Relaxed structures from a DFT study of benzaldehyde adsorbed on W(110), with half a layer of O in threefold hollows (2×1)

They can include metastable forms and reference structures, such as a clean host or a free molecule. Learned potentials proposed many of the starting structures, and made any amorphous part.

A slab (C7H6O9W64), relaxed in r2SCAN+rVV10 with the first 32 atoms held:
86
Lattice="10.9511 0 0 -3.6504 10.3248 0 0 0 29" pbc="T T F"
W 0.913 1.291 5
W 3.65 1.291 5
W 6.388 1.291 5
W 9.126 1.291 5
W 0 3.872 5
W 2.738 3.872 5
W 5.476 3.872 5
W 8.213 3.872 5
W -0.913 6.453 5
W 1.825 6.453 5
W 4.563 6.453 5
W 7.301 6.453 5
W -1.825 9.034 5
W 0.913 9.034 5
W 3.65 9.034 5
W 6.388 9.034 5
W 0 0 7.235
W 2.738 0 7.235
W 5.476 0 7.235
W 8.213 0 7.235
W -0.913 2.581 7.235
W 1.825 2.581 7.235
W 4.563 2.581 7.235
W 7.301 2.581 7.235
W -1.825 5.162 7.235
W 0.913 5.162 7.235
W 3.65 5.162 7.235
W 6.388 5.162 7.235
W -2.738 7.744 7.235
W 0 7.744 7.235
W 2.738 7.744 7.235
W 5.476 7.744 7.235
W 7.287 6.476 9.445
W 6.365 9.047 9.447
W 0.91 1.294 9.495
W 3.644 1.295 9.499
W 6.369 1.312 9.524
W 9.106 1.303 9.453
W -0.001 3.878 9.496
W 2.733 3.873 9.463
W 5.484 3.904 9.473
W 8.198 3.889 9.455
W -0.92 6.457 9.496
W 1.812 6.461 9.46
W 4.554 6.466 9.494
W -1.841 9.035 9.483
W 0.888 9.045 9.474
W 3.63 9.055 9.499
W 10.852 0.077 11.642
W 9.928 2.659 11.648
W 8.116 7.841 11.636
W 1.827 2.563 11.72
W 7.311 2.559 11.713
W 4.456 2.695 11.741
W 0.938 5.131 11.717
W 6.408 5.146 11.682
W 3.567 5.21 11.666
W 9.034 5.246 11.655
W -0.001 7.696 11.709
W 5.486 7.724 11.704
W 2.631 7.837 11.66
W -0.919 10.287 11.746
W 4.56 10.305 11.705
W 1.719 10.319 11.757
O 1.29 0.91 12.839
O 0.405 3.485 12.843
O 4.979 6.079 12.838
O 6.856 0.911 12.884
O 6.029 3.588 12.893
O -0.492 6.047 12.852
O -1.408 8.584 12.873
O 4.075 8.645 12.857
O 4.114 0.323 13.378
C 4.245 1.711 13.746
H 5.252 1.829 14.158
H 4.007 4.227 14.585
C 3.242 2.216 14.722
C 3.251 3.586 15.029
H 2.323 0.326 15.156
C 2.321 1.389 15.364
C 2.322 4.12 15.909
H 2.336 5.182 16.124
C 1.392 1.929 16.245
C 1.377 3.294 16.509
H 0.672 1.278 16.726
H 0.64 3.711 17.184

A slab (C7H6O9W64), relaxed in r2SCAN+rVV10 with the first 32 atoms held:
86
Lattice="10.9511 0 0 -3.6504 10.3248 0 0 0 29" pbc="T T F"
W 0.913 1.291 5
W 3.65 1.291 5
W 6.388 1.291 5
W 9.126 1.291 5
W 0 3.872 5
W 2.738 3.872 5
W 5.476 3.872 5
W 8.213 3.872 5
W -0.913 6.453 5
W 1.825 6.453 5
W 4.563 6.453 5
W 7.301 6.453 5
W -1.825 9.034 5
W 0.913 9.034 5
W 3.65 9.034 5
W 6.388 9.034 5
W 0 0 7.235
W 2.738 0 7.235
W 5.476 0 7.235
W 8.213 0 7.235
W -0.913 2.581 7.235
W 1.825 2.581 7.235
W 4.563 2.581 7.235
W 7.301 2.581 7.235
W -1.825 5.162 7.235
W 0.913 5.162 7.235
W 3.65 5.162 7.235
W 6.388 5.162 7.235
W -2.738 7.744 7.235
W 0 7.744 7.235
W 2.738 7.744 7.235
W 5.476 7.744 7.235
W 9.111 1.314 9.446
W 8.19 3.884 9.449
W 0.905 1.294 9.496
W 3.637 1.298 9.459
W 6.38 1.303 9.495
W -0.016 3.872 9.482
W 2.713 3.882 9.472
W 5.456 3.892 9.499
W -0.916 6.457 9.496
W 1.819 6.458 9.499
W 4.544 6.474 9.522
W 7.281 6.466 9.453
W -1.827 9.04 9.496
W 0.908 9.034 9.465
W 3.66 9.066 9.474
W 6.373 9.052 9.455
W 9.94 2.677 11.637
W 9.026 5.241 11.644
W 8.103 7.822 11.649
W 5.393 0.047 11.666
W 10.858 0.084 11.656
W 1.824 2.532 11.708
W 7.31 2.561 11.706
W 4.456 2.674 11.659
W 0.903 5.122 11.741
W 6.384 5.144 11.706
W 3.547 5.157 11.749
W 0.002 7.724 11.722
W 5.483 7.724 11.713
W 2.624 7.859 11.747
W -0.888 10.292 11.717
W 4.582 10.308 11.685
O 6.801 0.914 12.84
O -0.531 6.073 12.841
O -1.422 8.648 12.844
O 1.333 0.885 12.852
O 0.418 3.421 12.872
O 5.9 3.483 12.858
O 5.023 6.078 12.882
O 4.197 8.748 12.896
O 2.294 5.492 13.359
C 2.37 6.875 13.758
H 3.379 7.028 14.157
H 1.947 9.347 14.688
C 1.366 7.275 14.779
C 1.277 8.624 15.146
H 0.615 5.299 15.15
C 0.54 6.347 15.413
C 0.351 9.039 16.091
C -0.388 6.768 16.358
H 0.287 10.088 16.355
C -0.494 8.113 16.692
H -1.033 6.038 16.833
H -1.228 8.438 17.42

A slab (C7H6O9W64), relaxed in r2SCAN+rVV10 with the first 32 atoms held:
86
Lattice="10.9511 0 0 -3.6504 10.3248 0 0 0 29" pbc="T T F"
W 0.913 1.291 5
W 3.65 1.291 5
W 6.388 1.291 5
W 9.126 1.291 5
W 0 3.872 5
W 2.738 3.872 5
W 5.476 3.872 5
W 8.213 3.872 5
W -0.913 6.453 5
W 1.825 6.453 5
W 4.563 6.453 5
W 7.301 6.453 5
W -1.825 9.034 5
W 0.913 9.034 5
W 3.65 9.034 5
W 6.388 9.034 5
W 0 0 7.235
W 2.738 0 7.235
W 5.476 0 7.235
W 8.213 0 7.235
W -0.913 2.581 7.235
W 1.825 2.581 7.235
W 4.563 2.581 7.235
W 7.301 2.581 7.235
W -1.825 5.162 7.235
W 0.913 5.162 7.235
W 3.65 5.162 7.235
W 6.388 5.162 7.235
W -2.738 7.744 7.235
W 0 7.744 7.235
W 2.738 7.744 7.235
W 5.476 7.744 7.235
W 0.906 1.297 9.495
W 3.636 1.303 9.46
W 6.378 1.301 9.499
W 9.105 1.297 9.457
W -0.014 3.873 9.487
W 2.718 3.887 9.472
W 5.456 3.893 9.508
W 8.197 3.883 9.457
W -0.914 6.457 9.498
W 1.815 6.458 9.474
W 4.559 6.465 9.507
W 7.286 6.465 9.459
W -1.834 9.043 9.498
W 0.893 9.046 9.453
W 3.642 9.047 9.494
W 6.373 9.051 9.459
W 9.943 2.672 11.649
W 2.646 7.872 11.631
W 5.383 0.082 11.668
W 10.852 0.082 11.662
W 1.827 2.536 11.702
W 7.318 2.558 11.712
W 4.465 2.668 11.666
W 6.407 5.145 11.71
W 0.931 5.158 11.742
W 3.562 5.201 11.736
W 9.041 5.256 11.661
W 0.014 7.725 11.714
W 5.49 7.71 11.711
W 8.121 7.823 11.661
W -0.891 10.297 11.714
W 4.581 10.304 11.716
O 1.338 0.894 12.856
O 6.811 0.908 12.863
O 0.423 3.436 12.869
O 5.924 3.482 12.87
O -0.486 6.081 12.886
O 5.043 6.081 12.897
O 4.088 8.648 12.857
O -1.401 8.652 12.859
O 2.265 5.294 13.495
H 4.616 4.577 14.505
C 1.929 5.033 14.701
H 0.87 5.155 14.93
C 4.175 4.293 15.447
C 2.811 4.539 15.696
H 5.998 3.494 16.213
C 4.954 3.697 16.42
C 2.263 4.199 16.95
H 1.211 4.383 17.136
C 4.401 3.358 17.653
C 3.056 3.617 17.918
H 5.018 2.891 18.411
H 2.632 3.352 18.878

A slab (C7H6O9W64), relaxed in rev-vdW-DF2 with the first 32 atoms held:
86
Lattice="10.9873 0 0 -3.6624 10.3589 0 0 0 29.0957" pbc="T T F"
W 0.916 1.295 5.017
W 3.662 1.295 5.017
W 6.409 1.295 5.017
W 9.156 1.295 5.017
W 0 3.885 5.017
W 2.747 3.885 5.017
W 5.494 3.885 5.017
W 8.24 3.885 5.017
W -0.916 6.474 5.017
W 1.831 6.474 5.017
W 4.578 6.474 5.017
W 7.325 6.474 5.017
W -1.831 9.064 5.017
W 0.916 9.064 5.017
W 3.662 9.064 5.017
W 6.409 9.064 5.017
W 0 0 7.259
W 2.747 0 7.259
W 5.494 0 7.259
W 8.24 0 7.259
W -0.916 2.59 7.259
W 1.831 2.59 7.259
W 4.578 2.59 7.259
W 7.325 2.59 7.259
W -1.831 5.179 7.259
W 0.916 5.179 7.259
W 3.662 5.179 7.259
W 6.409 5.179 7.259
W -2.747 7.77 7.259
W 0 7.77 7.259
W 2.747 7.77 7.259
W 5.494 7.77 7.259
W 0.907 1.299 9.525
W 3.648 1.305 9.489
W 6.399 1.308 9.524
W 9.141 1.32 9.474
W -0.016 3.886 9.512
W 2.72 3.897 9.502
W 5.471 3.906 9.529
W 8.216 3.899 9.477
W -0.919 6.478 9.525
W 1.825 6.48 9.528
W 7.304 6.489 9.481
W -1.834 9.071 9.525
W 0.91 9.067 9.492
W 3.67 9.095 9.502
W 6.392 9.083 9.483
W 4.558 6.496 9.551
W 5.404 0.053 11.704
W 10.889 0.091 11.691
W 1.825 2.549 11.742
W 7.33 2.574 11.736
W 4.468 2.689 11.698
W 9.969 2.694 11.675
W 6.402 5.164 11.737
W 9.05 5.263 11.68
W 5.496 7.752 11.744
W 8.124 7.856 11.685
W -0.897 10.333 11.748
W 4.591 10.346 11.714
W 0.902 5.151 11.779
W 3.558 5.179 11.787
W -0.006 7.754 11.751
W 2.63 7.888 11.783
O 1.338 0.894 12.897
O 6.827 0.922 12.883
O 0.416 3.441 12.917
O 5.926 3.498 12.902
O -0.538 6.099 12.887
O 5.049 6.098 12.927
O -1.424 8.682 12.888
O 4.217 8.782 12.938
O 2.301 5.511 13.411
C 2.414 6.9 13.802
H 3.433 7.03 14.205
H 2.11 9.411 14.694
C 1.41 7.362 14.802
C 1.384 8.728 15.145
H 0.553 5.423 15.207
C 0.523 6.487 15.443
C 0.456 9.212 16.062
H 0.441 10.276 16.306
C -0.405 6.978 16.361
C -0.453 8.339 16.665
H -1.099 6.287 16.843
H -1.19 8.717 17.374

A slab (C7H6O9W64), relaxed in vdW-DF2 with the first 32 atoms held:
86
Lattice="11.2424 0 0 -3.7475 10.5994 0 0 0 29.7714" pbc="T T F"
W 0.937 1.325 5.133
W 3.747 1.325 5.133
W 6.558 1.325 5.133
W 9.369 1.325 5.133
W 0 3.975 5.133
W 2.811 3.975 5.133
W 5.622 3.975 5.133
W 8.431 3.975 5.133
W -0.937 6.625 5.133
W 1.873 6.625 5.133
W 4.684 6.625 5.133
W 7.495 6.625 5.133
W -1.874 9.274 5.133
W 0.937 9.274 5.133
W 3.747 9.274 5.133
W 6.558 9.274 5.133
W 0 0 7.428
W 2.811 0 7.428
W 5.622 0 7.428
W 8.431 0 7.428
W -0.937 2.65 7.428
W 1.873 2.65 7.428
W 4.684 2.65 7.428
W 7.495 2.65 7.428
W -1.874 5.299 7.428
W 0.937 5.299 7.428
W 3.747 5.299 7.428
W 6.558 5.299 7.428
W -2.811 7.95 7.428
W 0 7.95 7.428
W 2.811 7.95 7.428
W 5.622 7.95 7.428
W 3.735 1.335 9.713
W 9.353 1.352 9.694
W -0.016 3.977 9.736
W 2.782 3.984 9.72
W 8.407 3.99 9.698
W -0.938 6.627 9.748
W 7.474 6.64 9.702
W -1.876 9.283 9.748
W 0.932 9.275 9.713
W 3.757 9.307 9.73
W 6.54 9.296 9.704
W 0.93 1.329 9.751
W 6.551 1.338 9.75
W 5.6 3.997 9.752
W 1.871 6.633 9.759
W 4.665 6.647 9.779
W 10.188 2.758 11.946
W 5.525 0.036 11.98
W 11.132 0.095 11.964
W 1.88 2.597 12.02
W 7.515 2.623 12.013
W 4.558 2.764 11.971
W 6.57 5.277 12.012
W 9.251 5.385 11.953
W -0.005 7.925 12.019
W 5.638 7.924 12.02
W 8.295 8.039 11.958
W -0.9 10.565 12.025
W 4.716 10.578 11.995
W 0.932 5.26 12.051
W 3.637 5.277 12.058
W 2.656 8.081 12.092
O 1.369 0.902 13.176
O 6.977 0.93 13.161
O 0.425 3.506 13.195
O 6.072 3.567 13.182
O -0.55 6.233 13.166
O 5.167 6.234 13.197
O -1.458 8.872 13.165
O 4.327 8.981 13.223
O 2.38 5.656 13.708
C 2.472 7.056 14.165
H 3.486 7.185 14.549
C 1.468 7.424 15.216
H 2.076 9.502 15.227
H 0.671 5.44 15.513
C 1.4 8.766 15.65
C 0.616 6.478 15.813
C 0.475 9.156 16.62
C -0.308 6.873 16.785
H 0.43 10.192 16.932
H -0.964 6.134 17.229
C -0.392 8.212 17.185
H -1.117 8.515 17.929
